Relaxed structures from a DFT study of interstitial O at the asymmetric 52.2° grain boundary (3 -4 0)/(2 -11 10) (Σ75) in bcc Mo

They can include metastable forms and reference structures, such as a clean host or a free molecule. Learned potentials proposed many of the starting structures, and made any amorphous part.

The boundary with its guest (Mo294O2), relaxed in r2SCAN:
296
Lattice="9.4523 0 -0.002 -3.1508 15.7539 0.0022 2.8472 -0.9828 31.3904" pbc="T T T"
Mo -1.575 7.877 0
Mo 1.575 7.873 0.002
Mo 4.72 7.884 -0.001
Mo 0.016 5.663 0.292
Mo 3.177 5.672 0.315
Mo 6.337 5.668 0.292
Mo 1.607 3.463 0.603
Mo 4.758 3.463 0.606
Mo 7.908 3.461 0.597
Mo 0.007 1.257 0.925
Mo 3.168 1.255 0.93
Mo 6.31 1.256 0.923
Mo -1.591 14.819 1.271
Mo 1.556 14.816 1.283
Mo 4.7 14.815 1.273
Mo -0.029 12.626 1.605
Mo 3.104 12.624 1.609
Mo 6.252 12.628 1.6
Mo -1.614 10.372 1.881
Mo 1.572 10.387 1.878
Mo 4.661 10.395 1.882
Mo 0.009 8.155 2.204
Mo 3.153 8.168 2.219
Mo 6.29 8.163 2.21
Mo 1.616 5.966 2.534
Mo 4.761 5.98 2.529
Mo 7.918 5.966 2.512
Mo 0.055 3.799 2.798
Mo 3.21 3.8 2.794
Mo 6.359 3.801 2.799
Mo 1.614 1.579 3.089
Mo 4.767 1.577 3.113
Mo 7.892 1.574 3.109
Mo 3.089 15.127 3.536
Mo -0.024 15.152 3.532
Mo 6.234 15.161 3.499
Mo 4.641 12.995 3.819
Mo 1.49 13 3.851
Mo -1.647 13.137 3.852
Mo 0.189 10.625 4.038
Mo 3.073 10.732 4.119
Mo 5.962 10.663 4.071
O -1.636 11.199 4.233
Mo 1.633 8.42 4.427
Mo 7.841 8.38 4.364
Mo 4.678 8.451 4.448
Mo 0.082 6.229 4.817
Mo 6.394 6.247 4.787
Mo 3.237 6.251 4.798
Mo 1.714 4.104 5.036
Mo 4.86 4.128 5.017
Mo 8.012 4.111 5.03
Mo 0.124 1.905 5.164
Mo 3.276 1.915 5.185
Mo 6.403 1.911 5.213
Mo -1.768 15.457 5.796
Mo 4.489 15.392 5.892
Mo 2.885 13.258 6.136
Mo 6.049 13.363 6.141
Mo 1.38 15.419 6.059
Mo 1.399 11.03 6.246
Mo 4.504 11.105 6.249
Mo -0.236 13.351 6.232
Mo -0.098 8.773 6.331
Mo 7.636 11.084 6.267
Mo 6.264 8.751 6.486
Mo 3.186 8.735 6.681
Mo 4.952 6.558 7.138
Mo 8.229 1.911 7.229
Mo 3.473 4.31 7.242
Mo 1.801 6.396 7.243
Mo 8.118 6.594 7.206
Mo 1.992 1.916 7.282
Mo 0.29 4.186 7.27
Mo 6.656 4.418 7.298
Mo 5.132 2.203 7.353
Mo 1.089 8.848 8.403
Mo 7.877 9.518 8.43
Mo 5.248 10.205 8.475
Mo 2.662 11.086 8.476
Mo -0.023 11.739 8.534
Mo 6.815 12.436 8.531
Mo 4.219 13.266 8.523
Mo 1.518 13.954 8.631
Mo -1.134 14.734 8.63
Mo 5.702 15.441 8.75
Mo 6.19 0.349 8.964
Mo 3.5 1.07 9.234
Mo 0.732 1.96 9.419
Mo 7.58 2.753 9.461
Mo 4.961 3.433 9.583
Mo 2.306 4.147 9.559
Mo 9.148 4.959 9.665
Mo 6.527 5.657 9.718
Mo 3.95 6.336 9.717
Mo 1.398 7.007 10.11
Mo 8.263 7.765 10.211
Mo 5.644 8.458 10.239
Mo 3.083 9.253 10.42
Mo 0.452 10.051 10.604
Mo 7.278 10.759 10.657
Mo 4.664 11.496 10.693
Mo 2.035 12.257 10.779
Mo -0.62 12.981 10.829
Mo 6.211 13.715 10.891
Mo 3.579 14.439 10.99
Mo 0.92 15.134 11.122
Mo 1.414 0.12 11.253
Mo 8.212 0.854 11.362
Mo 5.587 1.584 11.479
Mo 2.94 2.322 11.611
Mo 9.755 3.083 11.725
Mo 7.129 3.817 11.809
Mo 4.497 4.555 11.882
Mo 1.897 5.269 12.004
Mo 8.716 6.004 12.136
Mo 6.106 6.732 12.211
Mo 3.516 7.479 12.332
Mo 0.902 8.217 12.489
Mo 7.728 8.956 12.584
Mo 5.136 9.692 12.68
Mo 2.538 10.442 12.788
Mo -0.104 11.195 12.894
Mo 6.717 11.932 12.976
Mo 4.098 12.656 13.062
Mo 1.46 13.387 13.16
Mo -1.182 14.123 13.258
Mo 5.632 14.847 13.357
Mo 6.144 -0.182 13.466
Mo 3.512 0.554 13.578
Mo 10.317 1.282 13.685
Mo 7.681 2.016 13.793
Mo 5.055 2.754 13.9
Mo 2.433 3.49 14.003
Mo 9.255 4.227 14.111
Mo 6.627 4.961 14.216
Mo 4.02 5.698 14.316
Mo 1.407 6.433 14.437
Mo 8.235 7.169 14.546
Mo 5.621 7.91 14.652
Mo 3.018 8.652 14.764
Mo 0.397 9.394 14.874
Mo 7.221 10.131 14.981
Mo 4.606 10.87 15.083
Mo 1.985 11.606 15.186
Mo -0.647 12.342 15.287
Mo 6.174 13.074 15.387
Mo 3.542 13.805 15.485
Mo 0.907 14.535 15.591
Mo 10.873 -0.49 15.694
Mo 8.235 0.239 15.8
Mo 5.6 0.969 15.906
Mo 2.968 1.7 16.004
Mo 9.789 2.433 16.104
Mo 7.157 3.168 16.206
Mo 4.536 3.905 16.308
Mo 1.921 4.643 16.41
Mo 8.745 5.38 16.517
Mo 6.124 6.122 16.627
Mo 3.521 6.864 16.739
Mo 0.907 7.605 16.845
Mo 7.735 8.341 16.954
Mo 5.122 9.076 17.075
Mo 2.515 9.813 17.175
Mo -0.113 10.548 17.28
Mo 6.709 11.284 17.388
Mo 4.087 12.02 17.491
Mo 1.461 12.759 17.598
Mo -1.175 13.492 17.706
Mo 5.63 14.22 17.813
Mo 2.998 14.956 17.925
Mo 3.51 -0.073 18.034
Mo 10.324 0.651 18.133
Mo 7.682 1.387 18.231
Mo 5.044 2.118 18.329
Mo 2.425 2.842 18.415
Mo 9.246 3.58 18.497
Mo 6.604 4.333 18.603
Mo 4.005 5.082 18.711
Mo 1.414 5.818 18.808
Mo 8.24 6.557 18.902
Mo 5.626 7.295 19.059
Mo 3.036 8.042 19.18
Mo 0.426 8.77 19.255
Mo 7.245 9.505 19.387
Mo 4.645 10.219 19.509
Mo 2.013 10.957 19.582
Mo -0.613 11.691 19.667
Mo 6.202 12.453 19.781
Mo 3.555 13.19 19.912
Mo 0.93 13.921 20.029
Mo 7.728 14.655 20.138
Mo 8.222 -0.36 20.269
Mo 5.563 0.335 20.401
Mo 2.931 1.059 20.5
Mo 9.762 1.794 20.562
Mo 7.107 2.518 20.613
Mo 4.478 3.278 20.698
Mo 1.864 4.016 20.734
Mo 8.69 4.723 20.787
Mo 6.059 5.522 20.971
Mo 3.497 6.316 21.152
Mo 0.879 7.01 21.18
Mo 7.744 7.767 21.281
Mo 5.192 8.438 21.674
Mo 2.615 9.117 21.673
Mo -0.007 9.815 21.726
Mo 6.836 10.627 21.832
Mo 4.181 11.341 21.809
Mo 1.562 12.021 21.93
Mo 8.41 12.814 21.972
Mo 5.642 13.704 22.157
Mo 2.952 14.425 22.427
Mo 3.44 -0.667 22.641
Mo 10.276 0.04 22.762
Mo 7.624 0.82 22.76
Mo 4.923 1.508 22.868
Mo 2.327 2.338 22.86
Mo 9.165 3.035 22.857
Mo 6.48 3.688 22.915
Mo 3.894 4.569 22.917
Mo 1.265 5.257 22.961
Mo 8.053 5.926 22.988
Mo 4.01 12.571 24.038
Mo 7.341 8.378 24.148
Mo 2.486 10.356 24.093
Mo 5.669 10.464 24.149
Mo 8.852 10.588 24.121
Mo 7.15 12.858 24.109
Mo 1.024 8.18 24.185
Mo 0.913 12.863 24.162
Mo 4.19 8.216 24.253
Mo 5.956 6.039 24.71
Mo 2.878 6.023 24.905
Mo 1.506 3.691 25.124
Mo 4.638 3.67 25.142
Mo 7.743 3.744 25.145
Mo 9.24 6.002 25.06
Mo 3.092 1.411 25.25
Mo 9.378 1.423 25.159
Mo 7.762 -0.645 25.332
Mo 6.257 1.517 25.255
Mo 4.653 -0.618 25.499
Mo 10.91 -0.683 25.595
Mo 2.739 12.863 26.179
Mo 5.866 12.859 26.206
Mo 9.018 12.869 26.227
Mo 4.282 10.646 26.375
Mo 1.13 10.663 26.361
Mo 7.428 10.671 26.356
Mo 2.748 8.527 26.604
Mo 5.905 8.523 26.593
Mo 9.06 8.546 26.574
Mo 4.464 6.323 26.944
Mo 1.301 6.395 27.027
Mo 7.509 6.355 26.964
O 10.785 3.572 27.158
Mo 6.069 4.042 27.272
Mo 3.18 4.111 27.32
Mo 8.953 4.149 27.353
Mo 10.789 1.637 27.539
Mo 7.651 1.775 27.54
Mo 4.501 1.779 27.572
Mo 2.908 -0.387 27.892
Mo 6.052 -0.352 27.855
Mo 9.166 -0.378 27.859
Mo 1.25 13.2 28.282
Mo 4.375 13.197 28.278
Mo 7.528 13.195 28.302
Mo 2.783 10.973 28.592
Mo 5.932 10.974 28.597
Mo 9.087 10.975 28.593
Mo 1.224 8.808 28.879
Mo 4.381 8.794 28.862
Mo 7.526 8.808 28.857
Mo 2.852 6.611 29.181
Mo 5.989 6.607 29.172
Mo 9.133 6.619 29.187
Mo 4.481 4.379 29.51
Mo 7.57 4.387 29.514
Mo 10.756 4.402 29.51
Mo 2.89 2.146 29.791
Mo 9.171 2.148 29.786
Mo 6.038 2.15 29.782
Mo 4.442 -0.041 30.118
Mo 7.586 -0.042 30.108
Mo 10.733 -0.045 30.12
Mo 2.832 13.519 30.468
Mo 5.974 13.519 30.461
Mo 9.135 13.518 30.466
Mo 1.234 11.313 30.795
Mo 4.384 11.311 30.785
Mo 7.534 11.311 30.788
Mo 2.805 9.106 31.099
Mo 5.965 9.102 31.076
Mo 9.126 9.112 31.099
